Relaxed structures from a DFT study of C on As's site at the Ga core of the perfect 60° dislocation in GaAs (F-43m)

They can include metastable forms and reference structures, such as a clean host or a free molecule. Learned potentials proposed many of the starting structures, and made any amorphous part.

The defect in the dipole's cell (As287CGa288, charge -1), relaxed in r2SCAN:
576
Lattice="18.9511 -19.7375 -0.8986 22.6495 19.7375 0.508 0 0 16.0337" pbc="T T T"
As 24.858 -0.344 -0.236
As 23.048 -3.657 0.009
Ga 18.338 -2.877 -0.003
Ga 25.361 -2.79 0.008
Ga 23.197 -6.131 0.139
As 16.102 -3.754 0.086
As 20.641 -16.86 0.212
Ga 23.023 -16.023 0.208
As 23.19 -13.555 0.237
As 25.609 -10.266 0.231
Ga 20.934 -9.436 0.223
As 20.889 -6.97 0.163
As 27.959 -6.904 0.205
Ga 16.266 -6.195 0.224
As 30.327 -3.405 0.191
Ga 16.11 -16.038 0.272
As 16.274 -13.582 0.33
Ga 25.555 -12.759 0.252
Ga 18.579 -12.736 0.268
As 18.629 -10.278 0.268
Ga 27.955 -9.425 0.27
Ga 30.298 -5.963 0.272
Ga 14.062 -9.484 0.387
As 14.01 -7.061 0.391
Ga 11.645 -3.02 0.416
As 11.139 -0.645 0.385
As 11.778 -10.295 0.513
Ga 32.866 -2.725 0.494
Ga 9.472 -6.373 0.622
As 7.162 -7.056 0.727
As 9.472 -3.989 0.745
As 40.424 -0.44 0.666
As 33.476 -0.304 0.732
Ga 35.89 0.444 0.693
As 36.446 2.868 0.841
Ga 5.169 -2.859 0.878
Ga 32.083 3.962 0.99
Ga 34.431 7.036 0.963
As 5.708 -0.44 1.075
Ga 8.135 0.331 1.069
Ga 1.195 0.44 1.05
As 8.824 2.745 1.139
As 29.846 3.1 1.129
Ga 25.637 3.615 1.072
As 32.119 6.35 1.065
Ga 27.552 7.069 1.228
Ga 29.81 10.272 1.165
Ga 11.362 3.455 1.267
As 11.319 6.008 1.251
As 25.345 6.096 1.312
Ga 13.657 6.929 1.328
As 13.66 9.453 1.275
As 27.521 9.49 1.261
Ga 16.007 10.274 1.349
Ga 25.333 13.583 1.343
As 18.416 6.151 1.408
Ga 20.728 6.973 1.395
As 20.677 9.437 1.377
Ga 22.985 10.266 1.352
As 23.032 12.727 1.383
As 16.065 12.763 1.355
Ga 18.427 13.555 1.399
As 25.503 16.037 1.422
As 14.448 -0.542 1.546
As 16.261 2.838 1.465
As 23.316 2.887 1.464
Ga 18.568 3.685 1.493
As 18.62 16.02 1.46
Ga 20.996 16.858 1.468
As 21.367 -0.428 1.748
As 28.212 -0.297 1.665
Ga 16.678 0.388 1.668
Ga 23.617 0.45 1.718
As 19.528 -3.708 2.022
Ga 21.803 -2.864 1.982
As 26.611 -3.63 2.058
Ga 14.934 -2.928 2.072
Ga 28.932 -2.684 2.104
Ga 30.211 0.904 2.078
Ga 19.53 -16.023 2.224
Ga 22.039 -12.729 2.241
As 22.095 -10.261 2.229
Ga 24.425 -9.439 2.223
As 17.424 -7.011 2.227
As 24.394 -6.961 2.158
Ga 19.702 -6.162 2.158
Ga 26.719 -6.11 2.183
As 17.192 -16.886 2.262
As 19.708 -13.563 2.264
Ga 15.173 -12.733 2.347
As 29.12 -10.309 2.293
Ga 17.481 -9.458 2.276
As 31.475 -6.873 2.306
As 15.197 -10.297 2.376
Ga 12.869 -6.266 2.414
As 12.751 -3.853 2.4
Ga 10.634 -9.525 2.541
Ga 33.855 -6.114 2.454
As 34.01 -3.629 2.505
As 10.613 -7.126 2.6
Ga 36.447 -2.862 2.57
As 36.96 -0.43 2.684
Ga 39.344 0.416 2.678
Ga 6.074 -6.214 2.755
Ga 8.461 -3.097 2.792
Ga 32.521 0.729 2.783
As 6.159 -3.78 2.856
Ga 35.426 3.785 2.859
As 35.53 6.208 2.945
As 2.269 -0.417 3.049
As 33.129 3.086 2.969
As 9.048 -0.728 3.095
Ga 4.647 0.436 3.078
As 5.203 2.865 3.109
Ga 7.654 3.623 3.139
Ga 30.983 7.107 3.092
As 30.962 9.511 3.148
Ga 28.744 3.889 3.17
As 7.762 6.117 3.162
As 28.709 6.303 3.223
Ga 10.142 6.897 3.234
As 12.674 2.708 3.31
As 26.575 2.899 3.321
Ga 24.198 6.947 3.323
As 24.129 9.413 3.335
Ga 12.49 10.331 3.258
Ga 26.396 10.296 3.279
As 26.426 12.734 3.33
Ga 13.149 0.236 3.429
Ga 14.997 3.639 3.425
As 14.886 6.126 3.356
As 21.9 6.154 3.405
Ga 17.218 6.966 3.398
As 17.185 9.444 3.363
Ga 19.517 10.258 3.38
As 19.575 12.725 3.4
Ga 21.906 13.555 3.397
Ga 24.432 16.886 3.442
As 19.811 2.865 3.506
Ga 22.106 3.702 3.456
As 22.098 16.015 3.462
As 17.905 -0.439 3.72
Ga 20.166 0.417 3.71
Ga 27.068 0.508 3.677
As 24.835 -0.418 3.764
As 23.019 -3.7 4.017
Ga 18.342 -2.874 4.004
Ga 25.323 -2.848 4.015
Ga 23.183 -6.161 4.147
As 16.105 -3.75 4.094
As 20.639 -16.86 4.221
Ga 23.021 -16.024 4.217
As 23.189 -13.555 4.245
As 25.609 -10.266 4.237
Ga 20.927 -9.448 4.231
As 20.876 -6.987 4.17
As 27.96 -6.906 4.211
Ga 16.269 -6.191 4.232
As 30.333 -3.409 4.185
Ga 16.105 -16.039 4.276
As 16.27 -13.583 4.337
Ga 25.554 -12.759 4.26
Ga 18.575 -12.741 4.275
As 18.622 -10.284 4.276
Ga 27.955 -9.426 4.277
Ga 30.301 -5.966 4.276
Ga 14.067 -9.481 4.396
As 14.014 -7.057 4.4
Ga 11.646 -3.018 4.425
As 11.139 -0.643 4.393
As 11.784 -10.289 4.523
Ga 32.868 -2.73 4.503
Ga 9.474 -6.371 4.631
As 7.162 -7.053 4.736
As 40.421 -0.441 4.674
As 33.49 -0.309 4.738
Ga 35.899 0.444 4.7
As 9.472 -3.988 4.754
As 36.439 2.869 4.843
Ga 5.17 -2.86 4.886
Ga 32.121 3.97 5.019
Ga 34.437 7.041 4.972
As 5.708 -0.441 5.083
Ga 8.135 0.331 5.077
Ga 1.193 0.439 5.058
As 8.825 2.745 5.148
As 32.125 6.359 5.073
As 29.885 3.119 5.167
Ga 27.569 7.065 5.248
Ga 29.813 10.275 5.175
Ga 11.365 3.455 5.276
As 11.32 6.008 5.26
Ga 13.659 6.929 5.336
As 13.661 9.452 5.284
As 27.524 9.488 5.269
Ga 22.991 10.251 5.35
Ga 25.464 3.719 5.367
As 18.42 6.151 5.415
As 25.325 6.167 5.354
Ga 20.731 6.973 5.408
As 20.679 9.435 5.384
Ga 16.009 10.274 5.359
As 23.035 12.716 5.386
As 16.065 12.763 5.363
Ga 18.428 13.554 5.407
Ga 25.334 13.581 5.351
As 25.503 16.035 5.43
As 16.274 2.84 5.468
As 23.223 2.856 5.505
Ga 18.587 3.685 5.49
As 18.62 16.02 5.468
Ga 20.996 16.857 5.478
As 14.45 -0.539 5.554
Ga 16.681 0.389 5.676
Ga 23.632 0.418 5.728
As 21.371 -0.438 5.754
As 28.268 -0.354 5.765
As 19.522 -3.714 6.032
Ga 21.798 -2.877 5.991
As 26.607 -3.648 6.064
Ga 14.935 -2.926 6.08
Ga 28.952 -2.754 6.125
Ga 30.258 0.908 6.068
Ga 19.525 -16.024 6.232
Ga 22.037 -12.732 6.25
As 22.092 -10.266 6.237
Ga 24.423 -9.447 6.232
As 17.422 -7.012 6.237
As 24.39 -6.971 6.168
Ga 19.699 -6.168 6.167
Ga 26.717 -6.125 6.191
As 17.184 -16.884 6.27
As 19.706 -13.564 6.272
As 29.12 -10.309 6.301
Ga 17.482 -9.459 6.286
As 31.475 -6.875 6.313
Ga 15.175 -12.732 6.357
As 15.198 -10.296 6.386
Ga 12.871 -6.264 6.422
As 12.753 -3.851 6.408
Ga 33.855 -6.115 6.463
As 34.013 -3.631 6.513
Ga 10.637 -9.523 6.551
As 10.614 -7.123 6.608
Ga 36.449 -2.861 6.578
As 36.961 -0.429 6.694
Ga 39.344 0.418 6.687
Ga 6.074 -6.211 6.765
Ga 8.461 -3.096 6.801
Ga 32.558 0.731 6.791
As 6.159 -3.778 6.865
Ga 35.447 3.787 6.874
As 33.157 3.087 6.994
As 35.534 6.21 6.956
As 9.049 -0.727 7.104
As 2.269 -0.418 7.056
Ga 4.647 0.435 7.085
As 5.203 2.864 7.116
Ga 7.654 3.623 7.146
Ga 30.992 7.112 7.104
Ga 28.751 3.902 7.192
As 7.761 6.117 7.17
As 28.715 6.311 7.245
Ga 10.142 6.897 7.242
As 30.964 9.515 7.159
As 12.682 2.711 7.318
Ga 12.49 10.331 7.266
Ga 26.399 10.296 7.291
As 26.427 12.734 7.339
Ga 13.15 0.237 7.437
As 26.588 2.913 7.432
Ga 15.01 3.64 7.434
As 14.889 6.127 7.365
As 21.895 6.152 7.423
Ga 17.222 6.963 7.408
Ga 24.179 6.983 7.37
As 17.188 9.442 7.372
As 24.122 9.436 7.357
Ga 19.521 10.256 7.391
As 19.576 12.723 7.408
Ga 21.91 13.544 7.404
As 19.783 2.857 7.531
Ga 22.062 3.697 7.503
As 22.1 16.008 7.469
Ga 24.432 16.883 7.45
As 17.905 -0.443 7.728
Ga 20.168 0.409 7.719
Ga 27.048 0.502 7.72
As 24.826 -0.431 7.783
As 23.018 -3.705 8.026
Ga 18.338 -2.877 8.014
Ga 25.325 -2.863 8.025
As 16.102 -3.752 8.103
As 20.639 -16.861 8.227
Ga 23.021 -16.025 8.224
As 25.608 -10.27 8.247
Ga 20.926 -9.45 8.24
As 20.874 -6.99 8.18
As 27.959 -6.912 8.222
Ga 16.268 -6.193 8.241
Ga 23.181 -6.166 8.156
As 30.335 -3.427 8.207
Ga 16.106 -16.039 8.291
As 16.27 -13.584 8.347
As 23.189 -13.557 8.253
Ga 25.554 -12.761 8.268
Ga 18.575 -12.742 8.285
As 18.622 -10.285 8.285
Ga 27.955 -9.43 8.287
Ga 30.301 -5.979 8.289
Ga 14.067 -9.482 8.406
As 14.012 -7.059 8.409
Ga 11.646 -3.017 8.434
As 11.14 -0.641 8.401
As 11.783 -10.29 8.532
Ga 32.873 -2.733 8.512
Ga 9.474 -6.371 8.641
As 7.162 -7.052 8.745
As 40.425 -0.441 8.679
Ga 35.902 0.445 8.712
As 9.473 -3.987 8.763
As 33.492 -0.31 8.755
Ga 5.169 -2.86 8.896
As 36.44 2.87 8.865
Ga 32.124 3.968 9.036
Ga 34.437 7.041 8.983
As 5.708 -0.441 9.092
Ga 8.135 0.331 9.086
Ga 1.195 0.439 9.065
As 32.125 6.358 9.086
As 8.825 2.746 9.156
As 29.889 3.114 9.181
Ga 29.813 10.277 9.186
Ga 11.365 3.456 9.282
As 11.32 6.009 9.268
Ga 13.658 6.93 9.345
Ga 27.568 7.066 9.275
As 13.659 9.455 9.294
As 27.524 9.489 9.282
As 18.42 6.149 9.429
As 25.323 6.17 9.381
Ga 20.731 6.971 9.429
As 20.679 9.434 9.398
Ga 16.008 10.273 9.366
Ga 22.991 10.252 9.38
As 23.035 12.717 9.403
As 16.065 12.762 9.372
Ga 18.428 13.554 9.415
Ga 25.334 13.579 9.362
As 25.503 16.034 9.439
As 16.275 2.839 9.486
As 23.224 2.853 9.531
Ga 18.588 3.684 9.522
Ga 25.464 3.724 9.481
As 18.621 16.019 9.475
Ga 20.997 16.856 9.482
As 14.449 -0.54 9.562
Ga 16.68 0.388 9.685
As 21.368 -0.44 9.765
As 28.265 -0.352 9.783
Ga 23.63 0.415 9.753
As 19.521 -3.715 10.04
Ga 21.797 -2.879 10
As 26.604 -3.648 10.077
Ga 14.935 -2.927 10.09
Ga 28.947 -2.752 10.137
Ga 30.257 0.905 10.09
Ga 19.531 -16.024 10.241
As 22.093 -10.266 10.246
Ga 24.424 -9.447 10.241
As 17.421 -7.014 10.246
As 24.39 -6.971 10.177
Ga 19.699 -6.169 10.176
Ga 26.716 -6.125 10.201
As 17.194 -16.886 10.278
As 19.708 -13.564 10.281
Ga 22.038 -12.732 10.259
As 29.12 -10.308 10.312
Ga 17.48 -9.46 10.295
As 31.472 -6.868 10.332
Ga 15.174 -12.733 10.367
As 15.196 -10.297 10.395
Ga 12.87 -6.266 10.431
As 12.752 -3.852 10.417
Ga 33.855 -6.116 10.472
As 34.012 -3.633 10.524
Ga 10.635 -9.525 10.56
As 10.613 -7.125 10.617
Ga 36.45 -2.863 10.587
As 36.969 -0.432 10.702
Ga 39.35 0.416 10.694
Ga 6.073 -6.214 10.776
Ga 8.46 -3.097 10.81
Ga 32.558 0.733 10.809
As 6.158 -3.781 10.874
Ga 35.43 3.786 10.893
As 33.134 3.093 11.026
As 35.531 6.209 10.967
As 9.048 -0.729 11.112
As 2.268 -0.416 11.064
Ga 4.647 0.436 11.094
As 5.203 2.865 11.125
Ga 30.982 7.109 11.114
Ga 7.654 3.623 11.155
Ga 28.75 3.884 11.218
As 7.761 6.117 11.179
As 30.962 9.512 11.168
As 12.674 2.708 11.326
As 28.71 6.3 11.264
Ga 10.142 6.898 11.251
Ga 12.488 10.334 11.279
Ga 26.396 10.292 11.306
As 26.426 12.732 11.35
Ga 13.148 0.235 11.445
Ga 14.998 3.638 11.441
As 14.885 6.126 11.373
As 21.901 6.15 11.441
Ga 17.218 6.965 11.418
Ga 24.196 6.951 11.419
As 17.185 9.443 11.38
As 24.127 9.416 11.38
Ga 19.517 10.257 11.4
As 19.575 12.725 11.416
Ga 21.906 13.555 11.412
As 26.584 2.926 11.542
As 22.098 16.016 11.478
Ga 24.432 16.886 11.458
As 19.814 2.864 11.557
Ga 22.109 3.697 11.551
As 17.902 -0.441 11.735
Ga 20.164 0.414 11.728
Ga 27.055 0.52 11.744
As 24.828 -0.42 11.8
As 23.017 -3.702 12.035
Ga 18.341 -2.876 12.024
Ga 25.319 -2.849 12.032
As 16.104 -3.752 12.112
As 20.641 -16.86 12.237
Ga 23.023 -16.023 12.233
Ga 20.927 -9.448 12.248
As 20.876 -6.988 12.189
As 27.958 -6.904 12.233
Ga 23.182 -6.162 12.165
As 30.321 -3.389 12.232
Ga 16.113 -16.039 12.296
As 23.19 -13.555 12.263
Ga 25.555 -12.758 12.278
Ga 18.576 -12.741 12.293
As 18.623 -10.285 12.294
As 25.609 -10.265 12.257
Ga 27.955 -9.425 12.297
Ga 16.268 -6.193 12.25
Ga 30.294 -5.957 12.306
As 16.273 -13.584 12.355
Ga 14.065 -9.482 12.415
As 14.012 -7.059 12.418
Ga 11.645 -3.02 12.442
As 11.139 -0.644 12.41
As 11.78 -10.291 12.542
Ga 32.872 -2.728 12.52
Ga 9.472 -6.374 12.649
As 40.423 -0.44 12.691
Ga 35.91 0.442 12.719
As 7.161 -7.058 12.755
As 9.471 -3.99 12.772
As 33.506 -0.315 12.761
Ga 5.169 -2.859 12.903
As 36.45 2.867 12.867
Ga 34.434 7.041 12.993
As 5.708 -0.44 13.1
Ga 8.134 0.331 13.094
Ga 1.194 0.44 13.075
Ga 32.079 3.976 13.069
As 32.122 6.362 13.096
As 8.824 2.745 13.164
Ga 29.809 10.269 13.197
As 29.824 3.165 13.26
Ga 11.362 3.455 13.291
As 11.319 6.008 13.276
Ga 27.549 7.053 13.298
As 13.659 9.453 13.302
As 27.522 9.479 13.292
As 25.34 6.088 13.417
As 18.415 6.15 13.435
Ga 13.657 6.929 13.353
Ga 20.728 6.972 13.44
As 20.676 9.436 13.404
Ga 16.007 10.274 13.375
Ga 22.984 10.267 13.378
As 23.031 12.727 13.406
As 16.065 12.763 13.381
Ga 18.427 13.555 13.423
Ga 25.333 13.584 13.368
As 25.503 16.038 13.447
As 16.262 2.836 13.488
Ga 18.57 3.684 13.519
As 18.62 16.02 13.485
Ga 20.996 16.859 13.493
As 14.446 -0.545 13.571
As 23.305 2.875 13.579
Ga 16.677 0.386 13.693
As 21.359 -0.436 13.769
Ga 23.609 0.433 13.764
Ga 25.631 3.606 13.779
As 28.208 -0.264 13.851
Ga 21.801 -2.869 14.01
As 19.525 -3.712 14.05
As 26.604 -3.63 14.082
Ga 14.931 -2.932 14.098
Ga 30.241 0.936 14.053
As 24.393 -6.961 14.186
Ga 19.701 -6.165 14.185
Ga 26.718 -6.111 14.212
Ga 28.921 -2.691 14.165
As 17.193 -16.885 14.288
Ga 19.53 -16.023 14.25
As 19.709 -13.562 14.29
Ga 22.039 -12.728 14.268
As 22.095 -10.261 14.255
As 29.12 -10.308 14.32
Ga 17.482 -9.458 14.303
Ga 24.425 -9.439 14.251
As 17.423 -7.012 14.254
As 31.474 -6.87 14.335
Ga 15.175 -12.733 14.374
As 15.198 -10.297 14.403
Ga 12.863 -6.274 14.439
As 12.748 -3.858 14.425
Ga 33.855 -6.114 14.48
As 34.011 -3.63 14.532
Ga 10.618 -9.542 14.568
As 10.605 -7.138 14.625
Ga 36.448 -2.862 14.596
As 36.964 -0.431 14.716
Ga 39.346 0.417 14.706
Ga 6.074 -6.211 14.782
Ga 8.46 -3.096 14.818
Ga 32.534 0.724 14.793
As 6.158 -3.778 14.882
Ga 35.443 3.785 14.89
As 33.155 3.077 15.009
As 35.534 6.208 14.973
As 9.048 -0.728 15.12
As 2.269 -0.416 15.073
Ga 4.647 0.436 15.103
As 5.203 2.865 15.134
Ga 30.95 7.065 15.123
Ga 7.654 3.623 15.164
As 7.762 6.117 15.188
As 30.944 9.479 15.176
As 12.673 2.708 15.335
Ga 28.436 3.78 15.276
As 28.68 6.223 15.27
Ga 10.142 6.898 15.259
Ga 12.489 10.333 15.284
Ga 26.395 10.3 15.307
C 26.624 2.966 15.444
Ga 14.997 3.638 15.449
As 14.884 6.126 15.381
As 21.905 6.148 15.439
Ga 17.215 6.965 15.425
Ga 24.196 6.99 15.383
As 17.185 9.444 15.388
As 24.119 9.442 15.374
Ga 19.517 10.259 15.407
As 19.574 12.726 15.425
As 26.426 12.738 15.355
Ga 21.906 13.555 15.421
Ga 13.148 0.235 15.454
As 19.774 2.859 15.548
Ga 22.058 3.681 15.527
As 22.098 16.016 15.487
Ga 24.432 16.886 15.467
Ga 26.897 0.963 15.616
As 17.899 -0.444 15.745
Ga 20.16 0.413 15.736
